Relaxed surfaces of HfZr3O8 (I-42m)

Miller indices refer to the conventional cell with roughly a = 5.1 Å, c = 10.6 Å. A slab's termination, or an adsorbate's site, needn't be the most stable one. Unless it was free, the lattice is the bulk crystal's, which may come from another functional.

A (102) slab (6 Hf, 48 O and 18 Zr atoms), relaxed in r2SCAN with the first 24 atoms held:
72
Lattice="5.0844 0 0 0 14.5767 0 0 0 24.5109" pbc="T T F"
O 1.264 14.428 11.143
O 3.814 3.495 11.153
O 1.278 7.13 11.152
O 3.813 10.784 11.153
Zr 2.542 1.871 11.345
Hf 2.542 5.515 11.345
Zr 2.542 9.159 11.345
Zr 2.542 12.803 11.345
O 3.813 0.245 11.537
O 1.278 3.9 11.537
O 3.814 7.534 11.536
O 1.264 11.179 11.547
O 1.271 1.723 12.974
O 3.807 5.366 12.964
O 1.272 9.01 12.975
O 3.82 12.645 12.974
Zr 0 0.097 13.166
Zr 0 3.741 13.166
Zr 0 7.386 13.166
Hf 0 11.03 13.166
O 3.807 2.117 13.368
O 1.271 5.76 13.358
O 3.82 9.415 13.358
O 1.272 13.049 13.358
O 1.8 3.459 7.134
O 4.238 6.626 7.465
O 1.293 10.875 7.508
O 3.851 14.424 7.541
O 1.396 0.125 7.841
Zr 2.819 5.296 7.838
O 1.695 7.461 7.817
O 3.759 11.109 7.832
Zr 2.647 1.846 7.853
O 4.091 3.663 7.902
Hf 2.47 9.336 7.921
Zr 2.629 12.853 7.915
Zr 0.139 7.185 9.184
O 4.007 8.933 9.189
O 1.362 5.237 9.299
Hf 0.067 0.006 9.355
O 3.945 1.65 9.443
Zr 5.071 10.959 9.39
O 1.285 12.625 9.404
O 1.414 2.063 9.57
Zr 0.022 3.648 9.589
O 1.402 9.381 9.613
O 3.876 5.584 9.722
O 3.838 12.95 9.653
O 1.334 10.96 14.789
O 1.295 3.594 14.857
O 3.944 7.164 14.898
Zr 2.564 12.897 14.922
O 3.956 14.482 14.941
O 1.403 0.318 15.068
O 3.827 3.92 15.107
Zr 2.528 5.586 15.121
Hf 2.61 1.962 15.156
O 3.904 11.307 15.212
O 1.465 7.612 15.322
Zr 2.681 9.359 15.327
Zr 0.087 3.691 16.596
Hf 5.012 7.209 16.59
O 1.549 12.881 16.609
Zr 0.104 0.122 16.658
O 3.939 1.842 16.67
O 1.217 5.436 16.679
O 4.237 9.083 16.694
Zr 0.277 11.249 16.673
O 1.309 2.12 16.97
O 3.835 5.67 17.003
O 1.695 9.918 17.046
O 4.342 13.085 17.377

A (105) slab (6 Hf, 48 O and 18 Zr atoms), relaxed in r2SCAN with the first 30 atoms held:
72
Lattice="5.0844 0 0 -2.5422 13.7419 0 0 0 27.0404" pbc="T T F"
O 1.272 11.598 11.339
Zr 0 1.984 11.351
O 3.814 6.113 11.364
O 3.807 3.555 11.812
Zr 2.542 7.68 11.834
O -1.264 11.816 11.852
O 1.271 3.76 12.331
O -1.272 9.247 12.304
Hf 0 13.375 12.317
O 1.278 1.191 12.783
Zr 0 5.328 12.8
O 1.264 9.452 12.823
O 3.814 1.41 13.296
O 1.272 6.895 13.271
Zr 2.542 11.023 13.283
O 1.264 12.594 13.744
Zr 2.542 2.976 13.767
O -1.264 7.113 13.784
O 3.813 4.544 14.236
Hf 0 8.672 14.25
O -1.272 12.799 14.263
Zr 0 0.625 14.733
O -1.264 10.23 14.715
O 1.264 4.749 14.755
O 1.272 2.192 15.203
Zr 2.542 6.32 15.216
O 1.272 10.448 15.228
O 3.82 2.41 15.716
O 1.264 7.891 15.676
Zr 0 12.015 15.699
O 1.492 2.003 7.497
O 1.193 7.775 7.904
Zr 0.42 3.464 8.303
O 1.213 13.412 8.334
O 1.577 5.007 8.527
Hf 2.239 9.194 8.791
Zr 2.556 1.097 8.947
O -0.944 5.136 8.897
O 0.995 10.699 8.982
O 3.959 2.575 9.339
Zr 0.236 6.738 9.314
O -1.581 10.851 9.373
O -1.278 8.213 9.696
Zr 2.215 12.426 9.745
O 1.405 2.864 10.001
O 1.128 0.203 10.122
Hf 2.744 4.549 10.28
O 1.255 8.559 10.422
Zr -0.175 10.215 10.747
O 3.708 0.452 10.88
O 1.36 5.998 10.857
O -1.351 7.998 16.185
O 1.369 13.539 16.177
Hf 0.176 3.788 16.298
O 3.87 5.442 16.618
Zr 2.35 9.459 16.764
O 1.401 0.069 16.926
O -1.405 11.167 17.049
Zr 2.864 1.578 17.304
O 1.316 5.807 17.332
O 1.577 3.155 17.662
Zr -0.206 7.27 17.713
O 1.123 11.445 17.713
O 4.097 3.309 18.066
Hf 2.519 12.91 18.075
O 0.95 8.879 18.158
Zr 2.863 4.812 18.288
O -1.562 9.015 18.522
O 3.881 0.595 18.705
Zr -0.424 10.567 18.754
O -1.143 6.245 19.141
O -1.517 12.024 19.536
